Relaxed structures from a DFT study of one Cu atom on free-standing monolayer h-BN with a single B vacancy, at 2% biaxial tension

They can include metastable forms and reference structures, such as a clean host or a free molecule. Learned potentials proposed many of the starting structures, and made any amorphous part.

A slab (B35CuN36), relaxed in r2SCAN+rVV10:
72
Lattice="15.2964 0 0 -7.6482 13.247 0 0 0 14" pbc="T T F"
B 5.123 0.002 6.516
B 7.647 0.002 6.486
B 10.17 0.002 6.517
N 5.106 1.474 6.525
N 7.647 1.474 6.495
N 10.188 1.474 6.527
B 6.375 2.211 6.505
B 8.918 2.211 6.506
N 3.829 3.686 6.526
N 6.375 3.681 6.504
N 8.919 3.681 6.504
N 11.465 3.686 6.527
B -0.001 4.441 6.532
B 2.562 4.438 6.516
B 5.102 4.417 6.505
B 7.647 4.416 6.501
B 10.192 4.417 6.507
B 12.731 4.438 6.518
N -2.555 5.9 6.486
N -0.001 5.904 6.487
N 2.552 5.9 6.485
N 5.099 5.887 6.496
N 7.647 5.885 6.505
N 10.195 5.887 6.497
B -1.278 6.631 6.478
B 1.275 6.631 6.478
B 3.825 6.623 6.487
B 6.373 6.619 6.506
B 8.92 6.619 6.507
B 11.469 6.623 6.487
N -3.817 8.086 6.486
N -1.274 8.097 6.468
N 1.271 8.097 6.468
N 3.814 8.086 6.486
N 6.37 8.087 6.528
N 8.924 8.087 6.528
B -2.545 8.826 6.478
B -0.001 8.832 6.466
B 2.543 8.826 6.478
B 5.086 8.808 6.518
B 10.208 8.808 6.518
N -2.537 10.296 6.486
N -0.001 10.301 6.468
N 2.534 10.296 6.487
B -3.803 11.027 6.532
B -1.269 11.037 6.477
B 1.266 11.037 6.478
B 3.801 11.027 6.534
N -1.263 12.509 6.484
N 1.261 12.509 6.485
N 2.559 1.478 6.646
N 12.735 1.478 6.648
B 3.83 2.212 6.56
B 11.464 2.212 6.562
N -1.292 3.726 6.553
N 1.29 3.726 6.552
B 7.647 8.823 6.562
N -5.068 10.266 6.553
N 5.066 10.266 6.554
N 7.647 10.291 6.648
N -3.777 12.502 6.552
N 3.775 12.502 6.554
B -1.3 2.267 6.683
B 1.298 2.267 6.682
B -6.336 10.989 6.683
B 6.333 10.989 6.684
B -5.037 13.239 6.682
B 5.034 13.239 6.684
N -0.001 1.689 6.886
N -6.187 12.403 6.887
N 6.184 12.403 6.889
Cu -0.001 0.001 7.534

A slab (B35CuN36), relaxed in r2SCAN+rVV10:
72
Lattice="15.2964 0 0 -7.6482 13.247 0 0 0 14" pbc="T T F"
Cu 0.002 0.005 6.497
N -6.188 12.405 7.145
N 6.186 12.405 7.134
N 0 1.688 7.154
B -1.3 2.268 7.342
B 1.299 2.268 7.347
B -6.335 10.99 7.332
B 6.334 10.99 7.326
B -5.036 13.24 7.342
B 5.035 13.24 7.331
N 2.56 1.479 7.379
N 12.735 1.479 7.37
B 3.831 2.213 7.449
B 11.464 2.213 7.441
B 7.647 8.823 7.434
N -5.067 10.267 7.448
N 5.066 10.267 7.442
N 7.647 10.291 7.361
N 3.775 12.503 7.446
B 5.124 0.003 7.481
B 7.647 0.003 7.497
B 10.171 0.003 7.474
N 5.107 1.475 7.474
N 7.647 1.474 7.491
N 10.188 1.475 7.467
B 6.376 2.212 7.485
B 8.919 2.212 7.482
N -1.292 3.727 7.458
N 1.29 3.727 7.462
N 3.83 3.687 7.475
N 6.375 3.682 7.485
N 8.92 3.682 7.482
N 11.465 3.687 7.469
B -0.001 4.442 7.472
B 2.563 4.438 7.484
B 5.103 4.418 7.485
B 7.647 4.416 7.484
B 10.192 4.418 7.482
B 12.732 4.438 7.479
N -2.554 5.901 7.497
N -0.001 5.905 7.499
N 2.553 5.901 7.5
N 5.1 5.887 7.489
N 7.647 5.885 7.48
N 10.195 5.888 7.487
B -1.277 6.632 7.501
B 1.276 6.632 7.502
B 3.825 6.623 7.496
B 6.374 6.62 7.478
B 8.921 6.62 7.478
B 11.47 6.623 7.494
N -3.816 8.086 7.493
N -1.273 8.098 7.502
N 1.271 8.098 7.502
N 3.815 8.086 7.493
N 6.371 8.087 7.461
N 8.924 8.087 7.462
B -2.544 8.827 7.498
B -0.001 8.832 7.503
B 2.543 8.827 7.497
B 5.086 8.808 7.469
B 10.209 8.808 7.472
N -2.536 10.296 7.495
N -0.001 10.301 7.502
N 2.535 10.296 7.49
B -3.803 11.027 7.465
B -1.268 11.038 7.5
B 1.267 11.038 7.497
B 3.801 11.027 7.457
N -3.776 12.503 7.456
N -1.263 12.509 7.499
N 1.261 12.509 7.495
